Relaxed structures from a DFT study of an adatom of Au on free-standing monolayer WS2 (2H) under 4% biaxial tension

They can include metastable forms and reference structures, such as a clean host or a free molecule. Learned potentials proposed many of the starting structures, and made any amorphous part.

A slab (AuS72W36, charge -1), relaxed in rev-vdW-DF2:
109
Lattice="19.801 0 0 -9.9005 17.1482 0 0 0 19" pbc="T T F"
S 0.001 1.92 6.9
S 3.29 1.911 6.911
S 6.595 1.905 6.903
S 9.9 1.902 6.9
S 13.205 1.905 6.901
S 16.512 1.911 6.909
S -1.637 4.756 6.901
S 1.638 4.756 6.902
S 4.948 4.76 6.894
S 8.25 4.758 6.894
S 11.55 4.758 6.893
S 14.852 4.76 6.891
S -3.296 7.622 6.891
S 0 7.609 6.91
S 3.296 7.622 6.893
S 6.599 7.62 6.89
S 9.9 7.619 6.889
S 13.202 7.62 6.889
S -4.946 10.482 6.892
S -1.647 10.476 6.902
S 1.647 10.476 6.902
S 4.946 10.481 6.893
S 8.248 10.48 6.889
S 11.553 10.481 6.889
S -6.596 13.34 6.893
S -3.297 13.339 6.9
S 0 13.337 6.904
S 3.297 13.339 6.9
S 6.596 13.34 6.892
S 9.901 13.339 6.889
S -8.249 16.199 6.893
S -4.952 16.2 6.903
S -1.651 16.196 6.904
S 1.65 16.196 6.904
S 4.952 16.2 6.901
S 8.249 16.198 6.892
W -0.001 0.008 8.411
W 3.294 0.001 8.435
W 6.599 0.001 8.436
W 9.9 0 8.436
W 13.202 0.001 8.435
W 16.507 0.001 8.434
W 4.946 2.862 8.436
W 8.249 2.857 8.432
W 11.552 2.857 8.431
W 14.855 2.862 8.434
W -3.294 5.713 8.409
W 3.294 5.714 8.412
W 6.601 5.715 8.423
W 9.901 5.714 8.424
W 13.201 5.714 8.422
W -4.949 8.575 8.422
W -1.652 8.569 8.434
W 1.653 8.569 8.435
W 4.949 8.575 8.423
W 8.25 8.574 8.42
W 11.551 8.574 8.42
W -6.599 11.433 8.423
W -3.299 11.432 8.43
W 0 11.431 8.435
W 3.299 11.432 8.431
W 6.599 11.433 8.424
W 9.901 11.432 8.42
W -8.249 14.29 8.422
W -4.95 14.291 8.431
W -1.65 14.291 8.436
W 1.65 14.29 8.436
W 4.95 14.291 8.43
W 8.249 14.29 8.422
W -1.636 2.865 8.454
W 1.637 2.864 8.455
W 0 5.701 8.455
S 0 1.928 10.006
S 3.299 1.906 9.979
S 6.598 1.908 9.967
S 9.901 1.907 9.965
S 13.204 1.908 9.965
S 16.502 1.906 9.977
S -1.631 4.752 10.005
S 1.632 4.753 10.005
S 4.944 4.771 9.961
S 8.25 4.765 9.96
S 11.552 4.765 9.959
S 14.858 4.771 9.959
S -3.303 7.612 9.959
S 0 7.621 9.977
S 3.303 7.614 9.961
S 6.601 7.621 9.953
S 9.901 7.622 9.953
S 13.201 7.621 9.952
S -4.951 10.477 9.959
S -1.652 10.476 9.965
S 1.651 10.476 9.966
S 4.951 10.478 9.959
S 8.251 10.479 9.953
S 11.55 10.479 9.953
S -6.603 13.337 9.959
S -3.302 13.336 9.965
S 0 13.336 9.968
S 3.302 13.337 9.965
S 6.603 13.337 9.959
S 9.901 13.337 9.952
S -8.26 16.197 9.96
S -4.954 16.196 9.966
S -1.651 16.196 9.969
S 1.651 16.196 9.968
S 4.954 16.196 9.965
S 8.259 16.197 9.96
Au -0.011 3.791 12.111
